Relaxed structures from a DFT study of the aqueous equilibrium [MnF(H2O)5]²⁺ ⇌ [MnF(OH)(H2O)4]⁺ + H⁺

They can include metastable forms and fragments. Learned potentials proposed many of the starting structures.

A dissolved species (1 F, 10 H, 1 Mn and 5 O atoms, charge +2, quintet), relaxed in B3LYP-D4 in a continuum of water:
17
pbc="F F F"
Mn 0.235 0.111 0.277
F 1.1 0.762 1.664
O 1.972 -0.902 -0.45
O -0.234 -1.615 1.327
O -0.756 -0.567 -1.282
O -1.597 1.03 0.869
O 0.815 1.732 -0.888
H 2.274 -0.664 -1.343
H 1.947 -1.873 -0.422
H -0.203 -1.557 2.299
H -1.085 -2.033 1.104
H -0.363 -1.33 -1.745
H -1.705 -0.761 -1.162
H -2.094 1.505 0.181
H -1.543 1.637 1.627
H 1.009 2.565 -0.424
H 0.228 1.96 -1.631

A dissolved species (1 F, 10 H, 1 Mn and 5 O atoms, charge +2, quintet), relaxed in B3LYP-D4 in a continuum of water:
17
pbc="F F F"
Mn 0.086 0.153 -0.408
F 0.138 0.968 -1.967
O 2.203 -0.209 -0.418
O 0.409 1.937 0.554
O -2.049 0.411 -0.252
O -0.186 -1.658 -1.345
O 0.019 -0.794 1.317
H 2.484 -1.136 -0.335
H 2.731 0.289 0.23
H 0.106 2.006 1.477
H 0.114 2.746 0.1
H -2.354 1.069 0.396
H -2.578 -0.389 -0.09
H -0.593 -2.369 -0.82
H -0.638 -1.651 -2.207
H -0.724 -0.581 1.911
H 0.832 -0.79 1.856

A dissolved species (1 F, 10 H, 1 Mn and 5 O atoms, charge +2, quintet), relaxed in B3LYP-D4 in a continuum of water:
17
pbc="F F F"
Mn -0.302 0.006 -0.206
F -1.532 -0.257 -1.437
O 0.93 0.916 -1.584
O 0.664 -1.88 -0.545
O 1.047 0.28 1.198
O -1.104 1.924 0.316
O -1.527 -0.851 1.22
H 1.874 -0.23 1.118
H -0.563 2.692 0.064
H 1.001 -2.019 -1.447
H 0.807 0.685 -2.521
H -2.188 -1.497 0.914
H 0.135 -2.669 -0.336
H -1.33 2.052 1.253
H -1.09 -1.243 1.996
H 1.289 1.201 1.41
H 1.889 0.89 -1.413

A dissolved species (1 F, 10 H, 1 Mn and 5 O atoms, charge +2, quintet), relaxed in B3LYP-D4 in a continuum of water:
17
pbc="F F F"
Mn -0.381 0.009 -0.229
F -1.733 -0.17 -1.342
O 0.774 0.828 -1.716
O -1.532 -0.747 1.294
O 0.369 -1.961 -0.677
O 1.1 0.204 1.053
O -0.993 1.992 0.341
H 1.74 0.755 -1.621
H 0.563 0.58 -2.633
H -1.058 -1.135 2.051
H -2.238 -1.373 1.055
H 1.222 -2 -1.143
H 0.447 -2.576 0.072
H 1.879 -0.369 0.926
H 1.428 1.109 1.213
H -1.181 2.135 1.284
H -0.406 2.719 0.072

A dissolved species (1 F, 10 H, 1 Mn and 5 O atoms, charge +2, quintet), relaxed in B3LYP-D4 in a continuum of water:
17
pbc="F F F"
Mn -0.052 -0.311 -0.295
F -0.184 -1.679 -1.397
O 1.912 0.209 -1.009
O -2.018 -0.663 0.498
O 0.061 1.231 0.923
O 0.754 -1.533 1.144
O -0.834 0.94 -1.73
H 2.643 0.15 -0.37
H 1.997 1.08 -1.434
H -2.609 0.106 0.579
H -2.052 -1.116 1.358
H 0.951 1.579 1.118
H -0.417 1.159 1.77
H 1.228 -2.327 0.837
H 1.317 -1.115 1.819
H -1.421 0.54 -2.395
H -1.274 1.75 -1.418

A dissolved species (1 F, 10 H, 1 Mn and 5 O atoms, charge +2, quintet), relaxed in B3LYP-D4 in a continuum of water:
17
pbc="F F F"
Mn -0.435 -0.03 0.031
F -2.169 -0.164 0.31
O -0.471 2.114 0.221
O -0.216 -2.157 -0.224
O -0.087 -0.246 2.042
O -0.77 0.189 -1.987
O 1.497 0.116 -0.318
H -0.177 2.622 -0.555
H 0 2.492 0.983
H 0.22 -2.459 -1.039
H 0.219 -2.633 0.504
H 0.763 0.085 2.385
H -0.777 0.076 2.648
H -0.032 -0.031 -2.581
H -1.564 -0.236 -2.356
H 1.949 0.914 0.016
H 2.05 -0.652 -0.08

A dissolved species (1 F, 10 H, 1 Mn and 5 O atoms, charge +2, quintet), relaxed in B3LYP-D4 in a continuum of water:
17
pbc="F F F"
Mn 0.263 0.13 0.228
F 1.144 0.821 1.586
O 1.998 -0.901 -0.473
O -0.264 -1.523 1.353
O -0.702 -0.616 -1.317
O -1.592 1.072 0.738
O 0.77 1.741 -0.969
H 2.24 -0.742 -1.401
H 1.995 -1.866 -0.358
H -0.299 -1.415 2.32
H -1.081 -1.988 1.096
H -0.404 -1.478 -1.662
H -1.675 -0.646 -1.256
H -1.586 2.045 0.723
H -1.958 0.822 1.605
H 1.002 2.577 -0.529
H 0.149 1.966 -1.684

A dissolved species (1 F, 10 H, 1 Mn and 5 O atoms, charge +2, quintet), relaxed in B3LYP-D4 in a continuum of water:
17
pbc="F F F"
Mn 0.233 0.114 0.287
F 1.086 0.776 1.675
O 1.978 -0.898 -0.434
O -0.222 -1.612 1.337
O -0.749 -0.574 -1.274
O -1.594 1.044 0.881
O 0.816 1.727 -0.884
H 2.283 -0.661 -1.326
H 1.955 -1.87 -0.406
H -0.224 -1.545 2.308
H -1.05 -2.062 1.091
H -0.36 -1.347 -1.724
H -1.702 -0.755 -1.165
H -2.183 1.358 0.172
H -1.508 1.788 1.502
H 1.02 2.558 -0.422
H 0.221 1.958 -1.619

A dissolved species with 12 outer waters (1 F, 34 H, 1 Mn and 17 O atoms, charge +2, quintet), relaxed in B3LYP-D4 in a continuum of water:
53
pbc="F F F"
Mn 1.031 -0.59 0.185
F 2.528 -0.759 1.177
O 1.509 -2.426 -0.998
O 0.037 -1.762 1.485
O -0.644 -0.368 -0.792
O 0.422 1.214 1.366
O 2.047 0.47 -1.121
H 1.336 -2.287 -1.961
H 0.89 -3.139 -0.729
H -0.681 -1.254 1.957
H -0.377 -2.552 1.026
H -1.011 -1.13 -1.333
H -0.825 0.482 -1.293
H 0.193 2.007 0.815
H -0.377 0.98 1.894
H 2.562 1.278 -0.797
H 1.667 0.653 -2.027
O -1.419 5.385 1.043
H -2.239 5.614 0.575
H -1.708 5.146 1.938
O -0.012 3.403 -0.166
H -0.521 4.134 0.269
H 0.858 3.773 -0.383
O 0.774 -1.917 -3.597
H 0.848 -0.939 -3.709
H 1.164 -2.316 -4.389
O -1.6 -0.05 2.707
H -2.527 0.025 2.435
H -1.598 -0.068 3.698
O -1.498 -6.303 0.718
H -2.46 -6.421 0.784
H -1.213 -6.99 0.095
O -1.543 -2.369 -2.263
H -2.368 -2.213 -2.746
H -0.812 -2.324 -2.927
O 0.955 0.823 -3.517
H 1.399 1.389 -4.166
H 0.15 1.311 -3.216
O -1.081 1.88 -2.098
H -0.757 2.557 -1.447
H -1.996 2.112 -2.319
O -0.71 -3.785 -0.025
H -1.029 -4.689 0.21
H -1.218 -3.476 -0.804
O -1.415 -0.109 5.411
H -1.811 -0.895 5.822
H -1.837 0.64 5.861
O 2.721 2.355 2.401
H 2.501 3.194 2.833
H 1.855 1.931 2.201
O 3.438 2.488 -0.225
H 3.221 2.545 0.742
H 3.182 3.344 -0.6

A dissolved species (1 F, 9 H, 1 Mn and 5 O atoms, charge +1, quintet), relaxed in B3LYP-D4 in a continuum of water:
16
pbc="F F F"
Mn -0.168 0.057 0.016
F -1.79 0.616 0.65
O -0.996 0.063 -1.942
O 1.404 -0.624 -0.594
O 0.638 0.334 1.966
O 0.429 2.101 -0.371
O -0.783 -1.968 0.394
H -0.603 -0.573 -2.562
H -1.958 -0.066 -1.995
H 2.019 0.054 -0.919
H 1.393 -0.235 2.19
H 0.011 0.258 2.705
H 0.609 2.304 -1.304
H 1.218 2.393 0.116
H -0.06 -2.61 0.487
H -1.363 -2.105 1.162

A dissolved species (1 F, 7 H, 1 Mn and 4 O atoms, charge +1, quintet), relaxed in B3LYP-D4 in a continuum of water:
13
pbc="F F F"
Mn 0.057 -0.198 0.372
F 0.502 0.895 1.759
O 2.028 -0.387 -0.059
O -0.395 -1.424 -0.876
O -0.591 1.445 -0.79
O -1.543 -0.827 1.455
H 2.606 0.374 0.123
H 2.282 -0.739 -0.93
H 0.077 -1.345 -1.722
H -0.17 2.309 -0.64
H -0.645 1.327 -1.753
H -2.283 -1.224 0.963
H -1.925 -0.206 2.099

A dissolved species (1 F, 9 H, 1 Mn and 5 O atoms, charge +1, quintet), relaxed in B3LYP-D4 in a continuum of water:
16
pbc="F F F"
Mn 0.19 0.048 -0.043
F 1.51 1.308 -0.177
O 1.492 -1.101 1.188
O -1.101 1.356 -1.115
O 0.969 -0.885 -1.813
O -1.073 -1.258 -0.014
O -0.558 0.981 1.762
H 1.063 -1.777 1.738
H 2.08 -0.603 1.78
H -0.67 1.982 -1.721
H -1.8 0.919 -1.629
H 0.326 -1.391 -2.338
H 1.425 -0.299 -2.44
H -1.741 -1.132 0.679
H -1.385 1.477 1.639
H -0.728 0.374 2.503

A dissolved species (1 F, 9 H, 1 Mn and 5 O atoms, charge +1, quintet), relaxed in B3LYP-D4 in a continuum of water:
16
pbc="F F F"
Mn 0.194 -0.102 0.003
F 1.769 0.575 -0.626
O 1.254 -0.966 1.659
O 0.582 -1.891 -1.113
O -0.823 0.732 -1.691
O -1.334 -0.83 0.661
O -0.098 1.707 1.108
H 0.706 -1.128 2.446
H 2.027 -0.468 1.972
H -0.212 -2.38 -1.384
H 1.11 -1.77 -1.92
H -1.779 0.874 -1.594
H -0.462 1.572 -2.02
H -2.141 -0.336 0.442
H -1.014 1.891 1.375
H 0.223 2.519 0.68

A dissolved species (1 F, 7 H, 1 Mn and 4 O atoms, charge +1, quintet), relaxed in B3LYP-D4 in a continuum of water:
13
pbc="F F F"
Mn 0.365 -0.171 0.132
F 1.254 -1.14 -1.127
O 0.359 -1.812 1.33
O -1.423 -0.231 -0.999
O -0.384 0.737 1.504
O 1.332 1.482 -0.529
H -0.303 -1.833 2.043
H -1.352 -0.301 -1.966
H 1.581 1.505 -1.47
H -0.668 1.643 1.294
H 0.357 -2.689 0.908
H -2.091 0.451 -0.818
H 0.974 2.358 -0.304

A dissolved species (1 F, 9 H, 1 Mn and 5 O atoms, charge +1, quintet), relaxed in B3LYP-D4 in a continuum of water:
16
pbc="F F F"
Mn 0.021 -0.113 0.192
F 1.333 -1.302 0.637
O -1.419 -1.426 1.087
O 0.27 0.83 2.104
O 1.501 1.193 -0.644
O -1.319 1.052 -0.192
O -0.208 -1.105 -1.69
H 1.163 1.879 -1.244
H 0.606 -1.465 -2.081
H -2.307 -1.383 0.694
H 1.164 0.789 2.484
H -1.237 1.478 -1.061
H -0.63 -0.581 -2.392
H 2.227 0.757 -1.123
H 0.015 1.767 2.126
H -1.181 -2.368 1.104

A dissolved species with 12 outer waters (1 F, 33 H, 1 Mn and 17 O atoms, charge +1, quintet), relaxed in B3LYP-D4 in a continuum of water:
52
pbc="F F F"
Mn -0.579 -0.741 -0.608
F -2.423 -0.791 -0.408
O -0.897 -2.06 -2.364
O 1.255 -0.809 -0.801
O -0.402 0.646 1.168
O -0.777 0.885 -1.815
O -0.507 -2.343 0.658
H -0.268 -1.983 -3.128
H -1.788 -1.986 -2.739
H 1.674 0.046 -1.057
H 0.28 0.358 1.826
H -1.244 0.725 1.685
H -0.208 0.849 -2.646
H -0.482 1.714 -1.35
H 0.398 -2.51 1.008
H -1.11 -2.22 1.464
O -2.776 0.728 2.504
H -2.932 1.33 3.246
H -3.382 1.01 1.774
O -0.143 -1.752 4.735
H 0.453 -1.149 4.231
H -0.437 -1.237 5.501
O 2.174 -2.148 1.307
H 2.943 -2.721 1.172
H 2.051 -1.621 0.473
O 0.889 0.904 -3.866
H 1.018 -0.043 -4.102
H 1.629 1.134 -3.268
O -2.045 -1.979 2.755
H -2.393 -1.063 2.684
H -1.416 -1.939 3.517
O -0.585 5.384 0.142
H -0.263 5.767 0.974
H -1.551 5.458 0.2
O 0.312 2.827 -0.323
H 0.084 2.239 0.432
H -0.029 3.73 -0.117
O 2.668 -2.587 -2.306
H 3.575 -2.245 -2.321
H 2.166 -1.961 -1.724
O 1.014 -1.821 -4.275
H 1.741 -2.186 -3.706
H 1.017 -2.33 -5.099
O 1.401 -0.238 3.027
H 2.091 0.369 3.334
H 1.863 -0.937 2.499
O -4.129 1.164 0.185
H -3.511 0.487 -0.174
H -3.887 1.99 -0.261
O 2.397 1.602 -1.599
H 3.291 1.849 -1.322
H 1.781 2.206 -1.12
